Relaxed surfaces of Fe3Al8 (C2/c)

Miller indices refer to the conventional cell with roughly a = 11.3 Å, b = 6.4 Å, c = 8.6 Å, beta = 104.6°. A slab's termination, or an adsorbate's site, needn't be the most stable one. Unless it was free, the lattice is the bulk crystal's, which may come from another functional.

A (10-1) slab with Al2 beyond the crystal's formula (98 Al and 36 Fe atoms), relaxed in r2SCAN:
134
Lattice="6.3912 0 0 0 24.566 0 0 0 26.2788" pbc="T T F"
Al 0.888 2.903 7.931
Al 2.362 0.765 8.032
Al 2.58 4.877 8.038
Al 0.888 11.139 7.989
Al 2.562 9.151 8.069
Al 2.4 13.236 8.127
Al 0.769 19.264 8.063
Al 2.335 21.366 8.069
Al 0.687 7.038 8.167
Al 2.469 17.291 8.164
Al 0.447 23.386 8.213
Al 0.542 15.176 8.288
Al 4.802 5.751 8.889
Al 5.022 3.078 9.042
Al 4.829 8.349 8.968
Al 4.723 16.437 9.032
Al 4.622 21.987 9.042
Al 4.599 0.311 9.208
Al 5.095 11.022 9.207
Fe 0.533 4.889 9.319
Fe 2.798 7.051 9.301
Al 4.641 13.713 9.292
Fe 0.428 0.953 9.369
Fe 2.742 2.748 9.408
Fe 0.578 9.14 9.43
Fe 2.773 11.229 9.446
Fe 2.699 15.202 9.437
Al 4.992 19.176 9.379
Fe 0.397 21.246 9.409
Fe 2.66 23.376 9.355
Fe 0.464 13.06 9.511
Fe 0.448 17.322 9.459
Fe 2.674 19.382 9.459
Al 2.684 4.89 10.681
Al 2.73 9.129 10.722
Al 0.696 2.97 10.804
Al 0.724 6.997 10.793
Al 2.611 17.234 10.798
Al 2.521 21.427 10.82
Al 0.517 23.322 10.774
Al 2.403 0.809 10.886
Al 0.76 11.049 10.915
Al 0.564 15.29 10.876
Al 2.441 13.207 10.963
Al 0.777 19.3 10.961
Al 3.993 2.814 11.636
Al 5.585 4.984 11.552
Al 5.589 9.057 11.602
Al 5.559 21.251 11.649
Al 4.03 23.442 11.608
Al 3.755 6.996 11.737
Al 3.965 15.18 11.715
Al 5.53 17.363 11.662
Al 5.9 0.883 11.789
Al 3.933 11.216 11.756
Al 5.878 13.152 11.896
Al 3.611 19.336 11.901
Al 1.353 5.327 13.024
Al 1.378 8.617 12.983
Fe 3.739 0.858 13.12
Fe 5.959 3.006 13.105
Fe 3.673 4.852 13.103
Fe 5.899 6.998 13.059
Fe 3.666 9.146 13.107
Al 1.311 17.638 13.129
Fe 5.951 23.269 13.142
Al 1.883 23.747 13.084
Al 1.881 2.544 13.164
Fe 5.919 11.038 13.187
Fe 3.686 13.186 13.234
Fe 5.912 15.332 13.19
Fe 3.625 17.179 13.188
Fe 5.846 19.326 13.174
Al 1.309 21.006 13.21
Fe 3.633 21.482 13.152
Al 1.816 11.568 13.31
Al 1.84 14.855 13.269
Al 5.974 0.848 14.392
Al 3.707 7.032 14.397
Al 5.652 8.968 14.538
Al 3.684 19.302 14.505
Al 4.054 2.821 14.631
Al 5.619 5.004 14.578
Al 5.83 13.187 14.556
Al 4.025 23.499 14.645
Al 3.996 11.127 14.691
Al 4 15.2 14.742
Al 5.591 17.37 14.658
Al 5.553 21.308 14.686
Al 2.417 0.884 15.333
Al 0.753 6.977 15.331
Al 2.629 4.894 15.418
Al 2.434 9.135 15.378
Al 0.79 19.375 15.407
Al 0.583 2.951 15.495
Al 2.47 13.186 15.5
Al 2.498 17.214 15.489
Al 2.675 21.429 15.52
Al 0.672 23.323 15.474
Al 0.465 11.055 15.571
Al 0.51 15.294 15.612
Fe 0.52 0.803 16.835
Fe 2.745 2.862 16.833
Fe 2.73 7.123 16.782
Fe 0.42 8.955 16.847
Al 4.592 1.006 16.913
Fe 0.495 4.981 16.856
Fe 2.616 11.044 16.863
Fe 0.451 17.436 16.885
Fe 2.765 19.231 16.924
Fe 0.532 21.375 16.939
Fe 2.796 23.503 16.886
Al 4.945 6.471 17.002
Fe 0.396 13.132 16.991
Fe 2.66 15.295 16.974
Al 4.489 9.161 17.088
Al 4.985 19.873 17.086
Al 4.863 3.746 17.259
Al 4.756 11.836 17.322
Al 4.562 17.105 17.253
Al 4.961 22.762 17.252
Al 4.783 14.433 17.404
Al 2.653 5.008 18.006
Al 0.726 2.894 18.13
Al 2.507 13.145 18.128
Al 2.746 21.363 18.081
Al 2.425 0.92 18.231
Al 0.794 6.948 18.165
Al 0.631 11.033 18.223
Al 0.857 23.384 18.225
Al 2.306 9.044 18.304
Al 0.614 15.306 18.255
Al 0.831 19.418 18.262
Al 2.305 17.281 18.362

A (10-1) slab with Al4 beyond the crystal's formula (100 Al and 36 Fe atoms), relaxed in r2SCAN:
136
Lattice="12.7823 0 0 6.3912 12.283 0 0 0 26.2788" pbc="T T F"
Al 9.009 1.161 6.961
Al 11.793 1.139 7.943
Al 10.304 3.28 7.893
Al 11.932 9.331 8.003
Al 16.623 11.336 8.001
Al 6.023 1.186 8.113
Al 3.924 3.13 8.121
Al 5.567 5.26 8.053
Al 10.24 7.173 8.096
Al 3.938 7.417 8.095
Al 10.394 11.441 8.09
Al 12.206 5.272 8.201
Al 5.808 9.412 8.206
Al 1.42 1.319 8.974
Al 14.426 4.014 9.02
Al 8.021 8.101 8.969
Al 8.127 2.638 9.069
Al 14.438 6.687 9.055
Al 14.207 9.47 9.08
Al 8.099 10.865 9.177
Al 14.49 12.144 9.241
Fe 12.297 3.129 9.319
Al 7.774 5.339 9.331
Fe 3.808 1.113 9.374
Fe 3.614 5.292 9.377
Fe 5.906 7.248 9.43
Fe 12.247 7.368 9.397
Fe 10.006 9.37 9.377
Fe 16.524 9.38 9.446
Fe 18.66 11.496 9.383
Fe 5.901 3.335 9.469
Fe 10.136 5.189 9.451
Fe 12.333 11.312 9.458
Fe 10.058 1.149 9.609
Al 5.897 1.229 10.762
Al 12.155 1.218 10.8
Al 3.788 3.139 10.781
Al 10.202 3.162 10.796
Al 12.147 5.241 10.837
Al 10.147 7.339 10.766
Al 16.546 7.374 10.783
Al 5.824 9.291 10.806
Al 12.121 9.306 10.819
Al 5.568 5.275 10.949
Al 10.336 11.392 10.88
Al 16.669 11.414 10.866
Al 2.399 1.077 11.619
Al 13.583 3.221 11.628
Al 7.242 7.212 11.629
Al 8.762 9.403 11.624
Al 8.76 1.14 11.685
Al 7.199 3.334 11.678
Al 15.405 5.259 11.748
Al 13.549 7.301 11.67
Al 15.21 9.42 11.703
Al 6.893 11.409 11.789
Al 9.146 5.245 11.883
Al 13.278 11.388 11.874
Al 4.535 0.797 13.108
Al 10.916 0.785 13.121
Fe 13.244 1.236 13.101
Fe 2.745 3.102 13.108
Fe 13.298 5.258 13.081
Al 11.398 6.801 13.127
Al 5.109 7.09 13.106
Fe 9.135 7.398 13.146
Fe 15.519 7.391 13.118
Fe 6.843 9.268 13.133
Fe 9.065 11.375 13.104
Fe 6.842 1.282 13.17
Fe 9.125 3.147 13.179
Al 5.054 3.582 13.17
Al 11.452 3.603 13.158
Fe 6.914 5.29 13.175
Fe 13.24 9.277 13.16
Al 10.87 9.578 13.173
Al 17.362 9.868 13.152
Fe 15.462 11.41 13.198
Al 15.482 5.279 14.405
Al 6.833 11.421 14.396
Al 9.085 5.258 14.49
Al 13.355 11.408 14.531
Al 2.389 1.05 14.601
Al 13.609 3.243 14.593
Al 13.55 7.248 14.575
Al 15.211 9.366 14.609
Al 8.737 9.454 14.65
Al 8.785 1.162 14.652
Al 7.189 3.307 14.66
Al 7.215 7.263 14.655
Al 10.41 11.392 15.331
Al 5.642 5.276 15.396
Al 12.092 5.253 15.414
Al 16.614 11.426 15.442
Al 5.798 1.245 15.497
Al 12.167 1.221 15.483
Al 3.689 3.156 15.518
Al 10.214 3.166 15.479
Al 3.856 7.361 15.459
Al 10.153 7.376 15.473
Al 5.831 9.328 15.513
Al 12.213 9.293 15.496
Fe 12.311 3.235 16.67
Fe 3.687 1.049 16.81
Fe 3.645 5.354 16.82
Fe 12.236 7.288 16.833
Fe 10.071 9.42 16.849
Fe 18.624 11.478 16.83
Fe 5.78 3.272 16.903
Fe 10.1 5.171 16.896
Fe 5.972 7.297 16.901
Fe 16.513 9.299 16.881
Al 8.204 11.326 16.948
Fe 12.363 11.374 16.902
Fe 10.072 1.255 16.96
Al 14.272 4.519 17.038
Al 7.877 5.799 17.099
Al 1.46 1.743 17.211
Al 14.553 7.193 17.199
Al 14.321 9.977 17.224
Al 7.943 0.367 17.26
Al 8.168 3.062 17.305
Al 7.957 8.563 17.309
Al 10.169 7.254 18.074
Al 16.554 11.394 18.078
Al 5.664 1.255 18.157
Al 3.565 3.197 18.166
Al 5.583 5.226 18.188
Al 12.038 9.25 18.184
Al 5.738 9.493 18.181
Al 10.411 11.408 18.227
Al 10.576 3.245 18.336
Al 12.139 5.331 18.277
Al 4.045 7.336 18.275
Al 12.063 1.104 18.387
Al 13.36 3.223 19.318

A (10-1) slab (48 Al and 18 Fe atoms), relaxed in r2SCAN:
66
Lattice="6.3912 0 0 0 12.283 0 0 0 24.7774" pbc="T T F"
Al 0.799 2.97 7.317
Al 2.402 5.085 7.34
Al 2.396 9.111 7.317
Al 0.792 11.226 7.339
Al 2.68 0.985 7.485
Al 0.514 7.127 7.486
Al 4.688 5.736 8.299
Al 4.898 11.878 8.298
Al 4.94 2.623 8.491
Al 4.645 8.768 8.492
Fe 0.469 0.984 8.606
Fe 2.726 7.126 8.605
Fe 2.681 3.065 8.694
Fe 0.46 4.973 8.67
Fe 0.514 9.207 8.695
Fe 2.735 11.113 8.668
Al 2.626 0.895 10.048
Al 0.57 7.038 10.049
Al 2.576 5.129 10.051
Al 0.62 11.269 10.051
Al 0.751 2.985 10.162
Al 2.441 9.126 10.164
Al 5.549 1.027 10.862
Al 5.562 4.967 10.883
Al 4.041 7.171 10.859
Al 4.027 11.107 10.881
Al 3.647 3.018 11.086
Al 5.942 9.16 11.087
Fe 3.632 0.846 12.397
Al 1.302 1.316 12.372
Fe 5.844 3.009 12.389
Al 1.302 4.701 12.406
Fe 3.632 5.172 12.381
Fe 5.956 6.988 12.397
Al 1.9 7.438 12.371
Fe 3.742 9.15 12.389
Al 1.9 10.862 12.406
Fe 5.956 11.312 12.381
Al 3.647 2.999 13.691
Al 5.942 9.141 13.69
Al 5.562 1.05 13.894
Al 5.549 4.99 13.916
Al 4.027 7.194 13.897
Al 4.041 11.13 13.918
Al 0.751 3.033 14.616
Al 2.441 9.174 14.613
Al 2.576 0.888 14.726
Al 2.626 5.123 14.729
Al 0.62 7.031 14.726
Al 0.57 11.262 14.729
Fe 0.46 1.045 16.107
Fe 2.681 2.952 16.083
Fe 2.735 7.187 16.109
Fe 0.514 9.094 16.082
Fe 0.469 5.034 16.171
Fe 2.726 11.175 16.172
Al 4.94 3.394 16.286
Al 4.645 9.532 16.285
Al 4.688 0.282 16.478
Al 4.898 6.422 16.479
Al 2.68 5.032 17.292
Al 0.514 11.173 17.292
Al 2.402 0.932 17.438
Al 0.792 7.074 17.438
Al 0.799 3.047 17.46
Al 2.396 9.189 17.461

A (10-1) slab (96 Al and 36 Fe atoms), relaxed in r2SCAN:
132
Lattice="12.7823 0 0 6.3912 12.283 0 0 0 26.2788" pbc="T T F"
Al 4.058 3.173 8.004
Al 5.601 9.3 8.041
Al 5.712 1.025 8.126
Al 5.631 5.307 8.067
Al 11.896 5.323 8.112
Al 11.927 9.332 8.103
Al 16.794 11.47 8.053
Al 12.11 1.335 8.155
Al 16.547 7.289 8.236
Al 10.137 3.322 8.255
Al 10.151 11.333 8.255
Al 1.567 0.314 9.023
Al 7.96 1.994 8.989
Al 8.534 7.324 8.986
Al 14.27 8.673 8.996
Al 7.906 9.923 9.026
Al 1.767 3.037 9.084
Al 7.886 4.747 9.218
Al 14.233 5.832 9.176
Fe 6.02 7.289 9.329
Al 14.569 11.519 9.336
Fe 10.077 1.117 9.408
Fe 3.675 1.229 9.372
Fe 5.967 3.246 9.377
Fe 3.672 5.161 9.392
Fe 12.304 7.3 9.383
Fe 16.442 9.469 9.404
Fe 5.956 11.392 9.355
Fe 12.246 3.336 9.477
Fe 10.066 9.282 9.519
Fe 12.227 11.352 9.467
Fe 10.066 5.364 9.567
Al 5.83 9.301 10.75
Al 5.823 1.202 10.756
Al 12.212 1.254 10.779
Al 3.887 3.155 10.823
Al 10.121 3.164 10.83
Al 16.564 7.396 10.802
Al 12.182 9.3 10.817
Al 5.66 5.269 10.866
Al 10.289 7.368 10.917
Al 10.232 11.403 10.879
Al 16.801 11.422 10.915
Al 12.052 5.298 10.96
Al 8.754 1.068 11.631
Al 2.38 1.156 11.622
Al 7.214 7.23 11.639
Al 13.619 7.256 11.637
Al 15.103 9.467 11.596
Al 7.199 3.265 11.654
Al 13.579 3.306 11.687
Al 8.801 9.386 11.669
Al 15.492 5.255 11.795
Al 6.948 11.412 11.764
Al 9.103 5.273 11.888
Al 13.189 11.399 11.889
Al 4.516 0.79 13.099
Al 10.919 0.815 13.127
Fe 13.24 1.283 13.137
Fe 2.762 3.124 13.136
Fe 6.92 5.241 13.148
Al 5.05 6.849 13.134
Fe 15.538 7.427 13.124
Fe 6.84 9.26 13.091
Al 17.247 9.627 13.057
Fe 9.063 11.428 13.147
Fe 15.438 11.391 13.122
Fe 6.831 1.262 13.159
Fe 9.134 3.104 13.158
Al 5.076 3.597 13.196
Al 11.456 3.57 13.167
Fe 13.328 5.278 13.173
Al 11.519 7.044 13.238
Fe 9.142 7.409 13.205
Fe 13.228 9.242 13.172
Al 10.934 9.822 13.161
Al 2.794 5.27 14.406
Al 6.879 11.396 14.407
Al 9.035 5.257 14.532
Al 13.274 11.414 14.5
Al 2.393 1.121 14.641
Al 8.797 1.081 14.608
Al 7.182 7.283 14.627
Al 7.212 3.23 14.672
Al 13.62 3.318 14.663
Al 13.663 7.202 14.7
Al 8.769 9.44 14.657
Al 15.147 9.413 14.659
Al 16.713 11.371 15.337
Al 11.964 5.247 15.38
Al 5.751 5.266 15.416
Al 5.694 9.301 15.379
Al 10.323 11.4 15.429
Al 5.705 1.231 15.472
Al 12.253 1.222 15.465
Al 10.163 3.132 15.515
Al 3.77 3.184 15.539
Al 10.153 7.368 15.546
Al 16.583 7.369 15.479
Al 12.201 9.273 15.493
Fe 5.917 11.307 16.728
Fe 10.129 1.052 16.818
Fe 3.756 5.316 16.828
Fe 5.917 7.386 16.776
Fe 3.625 1.14 16.918
Fe 5.917 3.157 16.923
Fe 12.298 3.269 16.887
Fe 10.027 5.277 16.94
Fe 12.323 7.201 16.891
Fe 16.461 9.369 16.913
Fe 12.311 11.508 16.904
Al 14.197 5.151 16.958
Fe 9.963 9.38 16.967
Al 14.532 10.835 17.119
Al 8.098 11.921 17.077
Al 7.825 1.347 17.21
Al 1.632 2.393 17.304
Al 8.026 4.072 17.27
Al 8.077 6.745 17.27
Al 14.496 7.995 17.299
Al 7.448 9.345 17.309
Al 12.238 1.065 18.04
Al 5.833 5.336 18.04
Al 10.265 3.052 18.14
Al 12.218 9.38 18.059
Al 3.881 3.361 18.169
Al 11.972 5.199 18.242
Al 4.056 7.336 18.192
Al 16.868 11.347 18.183
Al 10.352 11.362 18.228
Al 5.534 1.213 18.291
Al 10.382 7.368 18.254

A (10-1) slab with Al8 beyond the crystal's formula (104 Al and 36 Fe atoms, net moment 0.1 μB), relaxed in r2SCAN:
140
Lattice="12.7823 0 0 6.3912 12.283 0 0 0 26.7158" pbc="T T F"
Al 15.191 5.012 7.322
Al 13.49 7.275 7.331
Al 15.144 9.441 7.412
Al 16.773 11.316 8.035
Al 3.947 3.059 8.101
Al 10.714 7.201 8.088
Al 5.508 5.215 8.229
Al 12.164 9.384 8.235
Al 11.992 1.178 8.274
Al 12.321 5.045 8.295
Al 16.508 7.224 8.32
Al 5.676 9.215 8.308
Al 5.738 0.976 8.421
Al 10.196 3.196 8.416
Al 10.163 11.353 8.453
Al 1.502 0.531 9.238
Al 7.864 4.729 9.198
Al 8.328 7.358 9.201
Al 14.474 11.653 9.153
Al 7.964 2.078 9.271
Al 7.951 10.031 9.333
Fe 5.909 3.172 9.544
Fe 10.146 5.301 9.528
Fe 10.113 9.189 9.543
Fe 5.938 11.334 9.496
Fe 10.003 1 9.57
Al 1.805 3.317 9.599
Al 14.382 6.175 9.612
Fe 5.903 7.216 9.567
Fe 3.692 1.199 9.672
Fe 12.243 3.084 9.692
Fe 3.645 5.092 9.75
Fe 16.478 9.26 9.675
Fe 12.236 11.234 9.721
Fe 12.379 7.304 9.812
Al 14.152 9.003 9.867
Al 16.586 11.321 10.948
Al 5.826 0.998 11.029
Al 12.117 1.01 11.004
Al 5.769 5.236 11.004
Al 12.214 5.208 10.997
Al 3.746 7.167 11.03
Al 10.277 7.17 11.038
Al 10.133 11.405 11.037
Al 10.244 3.13 11.061
Al 5.697 9.288 11.073
Al 4.019 3.131 11.176
Al 11.929 9.277 11.198
Al 8.802 1.08 11.847
Al 8.809 5.164 11.83
Al 7.181 7.275 11.836
Al 7.226 11.286 11.832
Al 2.364 1.196 11.877
Al 6.977 3.138 11.918
Al 13.612 11.182 11.87
Al 15.157 5.067 11.971
Al 13.574 7.284 12.003
Al 9.059 9.26 11.986
Al 13.188 3.105 12.128
Al 15.585 9.266 12.221
Fe 6.84 0.967 13.333
Fe 9.057 3.125 13.296
Al 10.944 4.748 13.318
Fe 6.838 5.27 13.309
Fe 9.131 7.146 13.311
Fe 6.915 9.286 13.314
Fe 13.224 0.954 13.377
Al 4.498 1.393 13.4
Al 10.918 1.484 13.392
Fe 2.668 3.103 13.443
Al 4.528 4.806 13.395
Fe 13.234 5.242 13.446
Fe 15.528 7.117 13.448
Al 5.054 7.587 13.362
Al 11.422 7.638 13.438
Al 11.447 10.903 13.365
Al 17.867 10.994 13.358
Fe 9.141 11.434 13.38
Fe 15.525 11.421 13.424
Fe 13.308 9.263 13.462
Al 6.78 3.122 14.535
Al 9.176 9.283 14.629
Al 13.305 3.128 14.771
Al 8.792 5.104 14.753
Al 7.207 7.32 14.785
Al 15.388 9.25 14.839
Al 2.357 1.103 14.926
Al 8.753 1.206 14.888
Al 15.184 5.113 14.922
Al 13.557 7.224 14.927
Al 7.219 11.193 14.88
Al 13.563 11.308 14.91
Al 10.436 3.111 15.559
Al 5.566 9.258 15.581
Al 12.232 0.983 15.72
Al 3.886 3.1 15.684
Al 5.837 5.22 15.728
Al 12.087 5.219 15.717
Al 12.122 9.257 15.696
Al 16.539 11.39 15.729
Al 5.779 1.067 15.81
Al 3.814 7.152 15.753
Al 10.15 7.18 15.76
Al 10.248 11.378 15.753
Al 8.214 3.385 16.889
Fe 9.986 5.085 16.945
Fe 10.129 1.155 17.036
Fe 5.938 7.296 17.005
Fe 5.887 3.129 17.083
Al 7.982 6.212 17.145
Fe 10.124 9.302 17.063
Fe 5.891 11.19 17.086
Fe 12.252 3.2 17.214
Fe 3.679 5.173 17.191
Fe 12.219 7.086 17.228
Al 7.78 9.071 17.161
Fe 16.456 9.216 17.212
Fe 12.361 11.387 17.187
Fe 3.645 1.054 17.261
Al 1.633 2.361 17.423
Al 14.402 10.311 17.488
Al 8.079 11.861 17.519
Al 7.891 0.735 17.605
Al 14.035 5.032 17.555
Al 14.501 7.658 17.56
Al 12.202 1.037 18.304
Al 12.17 9.191 18.341
Al 16.627 11.413 18.337
Al 5.855 5.165 18.439
Al 10.202 3.005 18.521
Al 3.908 3.172 18.451
Al 4.077 7.174 18.53
Al 10.043 7.343 18.461
Al 10.372 11.208 18.481
Al 5.592 1.071 18.722
Al 11.65 5.188 18.669
Al 5.635 9.329 18.656
Al 7.222 2.947 19.344
Al 8.875 5.114 19.426
Al 7.17 7.374 19.437

A (10-1) slab with Al2 beyond the crystal's formula (98 Al and 36 Fe atoms), relaxed in r2SCAN:
134
Lattice="12.283 0 0 0 12.7823 0 0 0 26.7158" pbc="T T F"
Al 11.075 2.332 7.462
Al 9.052 3.946 8.117
Al 0.902 3.997 8.148
Al 3.046 5.624 8.333
Al 11.108 5.682 8.299
Al 5.038 10.371 8.302
Al 9.233 10.376 8.325
Al 2.952 12.047 8.316
Al 7.178 12.069 8.347
Al 5.003 3.739 8.447
Al 0.989 10.216 8.436
Al 11.218 12.544 8.42
Al 7.039 5.828 8.457
Al 6.368 1.553 9.248
Al 11.845 8.013 9.215
Al 0.711 1.767 9.341
Al 5.561 8.054 9.268
Al 2.52 7.907 9.414
Al 8.627 8.055 9.367
Al 3.49 1.477 9.457
Al 9.196 1.783 9.522
Fe 0.949 5.996 9.518
Fe 7.116 9.984 9.542
Fe 9.126 5.816 9.63
Fe 11.188 10.23 9.617
Fe 5.052 12.369 9.592
Fe 2.872 3.693 9.674
Fe 7.152 3.692 9.659
Fe 11.114 3.664 9.685
Fe 4.988 5.817 9.687
Fe 3.07 10.125 9.683
Fe 1.048 12.27 9.734
Fe 9.139 12.255 9.74
Al 5.093 3.715 11.029
Al 0.84 3.871 11.026
Al 7.021 5.798 11.046
Al 11.222 5.839 10.962
Al 0.911 10.169 11.032
Al 5.135 10.223 11.008
Al 7.046 12.193 11.001
Al 11.272 12.261 11.031
Al 2.969 5.661 11.115
Al 9.143 10.293 11.104
Al 9.143 3.951 11.164
Al 3.028 12.06 11.152
Al 11.125 2.318 11.825
Al 1.021 7.233 11.812
Al 7.158 8.736 11.807
Al 11.123 8.775 11.836
Al 1.049 0.818 11.929
Al 4.995 0.839 11.864
Al 7.183 2.369 11.888
Al 4.97 7.201 11.862
Al 9.144 6.868 12.028
Al 3.035 9.121 12.023
Al 9.135 0.424 12.098
Al 2.959 2.746 12.078
Al 10.881 4.472 13.314
Al 4.722 5.08 13.335
Fe 11.316 6.819 13.312
Fe 2.995 6.937 13.337
Fe 9.133 9.038 13.327
Fe 0.878 9.134 13.341
Fe 5.181 9.15 13.342
Al 7.439 10.874 13.335
Al 10.85 10.904 13.343
Fe 6.977 0.436 13.381
Fe 3.026 0.548 13.396
Fe 11.28 0.453 13.382
Fe 5.138 2.75 13.37
Fe 9.164 2.65 13.387
Fe 0.843 2.768 13.411
Al 7.438 4.507 13.389
Al 1.277 5.114 13.41
Fe 7.02 6.836 13.354
Al 1.31 11.465 13.381
Al 4.718 11.495 13.389
Al 9.199 6.841 14.645
Al 3.024 9.163 14.626
Al 9.123 0.466 14.7
Al 3.014 2.718 14.696
Al 4.975 7.217 14.836
Al 11.109 8.768 14.795
Al 1.035 0.811 14.887
Al 5.001 0.851 14.916
Al 7.188 2.385 14.861
Al 11.137 2.354 14.912
Al 1.033 7.269 14.898
Al 7.163 8.748 14.86
Al 9.189 3.926 15.609
Al 3.015 5.635 15.559
Al 9.13 10.309 15.572
Al 3.016 12.077 15.62
Al 5.137 3.789 15.678
Al 11.318 5.715 15.697
Al 7.065 5.871 15.695
Al 0.886 10.108 15.692
Al 5.112 10.177 15.723
Al 7.023 12.146 15.716
Al 11.247 12.2 15.691
Al 0.936 3.748 15.762
Fe 7.17 3.77 17.037
Fe 1.044 5.922 17.039
Fe 3.019 10.114 16.984
Fe 11.11 10.099 16.989
Fe 9.089 12.243 17.041
Fe 3.033 3.77 17.093
Fe 5.006 5.895 17.064
Fe 9.286 5.894 17.05
Fe 7.106 10 17.132
Fe 0.971 12.139 17.107
Fe 11.209 3.59 17.205
Al 2.962 7.803 17.201
Fe 5.042 12.385 17.181
Al 9.639 1.679 17.31
Al 8.667 8.109 17.266
Al 3.531 1.532 17.357
Al 11.445 7.82 17.383
Al 6.597 1.533 17.455
Al 0.313 1.573 17.509
Al 5.789 8.034 17.476
Al 5.12 3.759 18.266
Al 7.155 5.848 18.277
Al 0.94 9.825 18.304
Al 11.17 12.153 18.288
Al 1.05 3.904 18.425
Al 9.112 3.963 18.391
Al 4.981 10.3 18.377
Al 9.206 10.321 18.407
Al 2.926 11.992 18.399
Al 7.121 11.998 18.422
Al 3.106 5.64 18.607
Al 11.257 5.59 18.576
Al 1.082 7.255 19.261

A (10-1) slab with Al4 beyond the crystal's formula (100 Al and 36 Fe atoms), relaxed in r2SCAN:
136
Lattice="6.3912 0 0 0 24.566 0 0 0 29.5496" pbc="T T F"
Al 3.855 15.11 8.771
Al 5.454 17.201 9.105
Al 2.345 0.966 9.566
Al 2.431 13.145 9.637
Al 0.815 15.222 9.642
Al 0.765 19.256 9.599
Al 0.807 3.088 9.69
Al 0.817 7.103 9.737
Al 2.408 9.202 9.738
Al 0.572 23.479 9.745
Al 2.492 21.375 9.801
Al 2.703 5.07 9.867
Al 0.534 11.162 9.92
Al 2.865 17.342 9.905
Al 4.595 0.666 10.604
Al 4.81 19.633 10.562
Al 4.918 6.51 10.7
Al 4.724 12.518 10.709
Al 4.731 22.403 10.676
Al 4.935 3.545 10.815
Al 4.624 9.45 10.932
Fe 2.674 23.511 10.936
Fe 0.472 1.049 10.997
Fe 0.479 5.06 11.002
Fe 0.405 21.359 10.962
Fe 2.72 2.957 11.051
Fe 2.743 7.191 11.074
Fe 0.523 9.092 11.144
Fe 2.728 11.174 11.078
Fe 0.516 13.278 11.117
Fe 0.573 17.205 11.079
Fe 2.572 19.38 11.132
Fe 2.73 15.237 11.175
Al 5.097 15.287 11.177
Al 0.538 23.537 12.344
Al 2.531 0.901 12.391
Al 2.662 5.132 12.418
Al 0.507 19.275 12.381
Al 0.746 3.029 12.502
Al 0.652 7.025 12.47
Al 0.59 11.262 12.49
Al 2.624 13.167 12.458
Al 2.639 17.362 12.499
Al 2.439 21.438 12.464
Al 2.464 9.158 12.593
Al 0.852 15.256 12.667
Al 5.559 1.057 13.229
Al 5.55 5.008 13.244
Al 4.005 19.428 13.241
Al 3.977 23.445 13.197
Al 4.023 7.204 13.298
Al 4.058 11.121 13.305
Al 5.606 13.322 13.349
Al 5.571 17.206 13.292
Al 5.837 21.431 13.349
Al 3.662 2.999 13.428
Al 5.95 9.129 13.53
Al 3.666 15.252 13.595
Fe 3.614 0.869 14.732
Fe 5.852 3.014 14.734
Al 1.295 4.717 14.727
Fe 5.919 19.296 14.739
Al 1.868 19.726 14.701
Fe 3.695 21.441 14.687
Al 1.837 23.11 14.692
Fe 5.909 23.609 14.699
Al 1.286 1.322 14.754
Fe 3.629 5.162 14.761
Fe 5.958 6.985 14.806
Al 1.901 7.431 14.84
Fe 3.735 9.133 14.832
Al 1.91 10.825 14.813
Fe 5.973 11.278 14.834
Fe 3.669 17.417 14.827
Fe 3.679 13.104 14.868
Al 1.36 13.603 14.875
Fe 5.892 15.272 14.88
Al 1.328 16.988 14.865
Al 3.638 3.018 16.036
Al 5.921 21.46 15.972
Al 5.925 9.148 16.139
Al 3.75 15.282 16.217
Al 3.981 23.391 16.217
Al 5.529 1.025 16.262
Al 5.564 4.943 16.269
Al 4.037 7.139 16.323
Al 4.028 11.09 16.337
Al 5.582 17.285 16.326
Al 4.017 19.507 16.274
Al 5.61 13.268 16.37
Al 2.345 21.456 16.899
Al 0.733 2.988 16.973
Al 2.606 0.884 17.077
Al 2.544 5.121 17.097
Al 0.534 7.014 17.149
Al 2.45 9.118 17.066
Al 0.757 15.275 17.103
Al 0.557 19.351 17.067
Al 0.572 23.546 17.109
Al 0.665 11.246 17.176
Al 2.658 13.176 17.222
Al 2.69 17.438 17.185
Fe 2.673 3.054 18.422
Fe 0.624 17.332 18.434
Al 4.49 21.427 18.391
Fe 0.466 21.475 18.39
Fe 2.68 23.434 18.45
Fe 0.468 0.973 18.488
Fe 0.453 4.956 18.493
Fe 0.476 9.19 18.515
Fe 2.623 19.508 18.487
Al 4.964 2.697 18.634
Fe 2.717 7.087 18.565
Fe 2.724 11.098 18.57
Fe 0.522 13.202 18.631
Fe 2.791 15.354 18.605
Al 4.653 8.602 18.752
Al 4.67 5.638 18.867
Al 4.856 14.31 18.891
Al 4.864 24.195 18.858
Al 4.992 11.48 18.963
Al 4.778 17.081 19.005
Al 2.662 0.984 19.647
Al 0.494 7.077 19.7
Al 0.33 19.37 19.66
Al 0.788 2.944 19.829
Al 2.379 5.043 19.83
Al 2.624 13.234 19.822
Al 0.704 15.338 19.766
Al 2.389 9.06 19.876
Al 2.379 21.49 19.926
Al 0.765 23.568 19.93
Al 0.851 11.181 20.001
Al 2.431 17.457 19.968
Al 4.133 19.513 20.462
Al 5.736 21.601 20.796
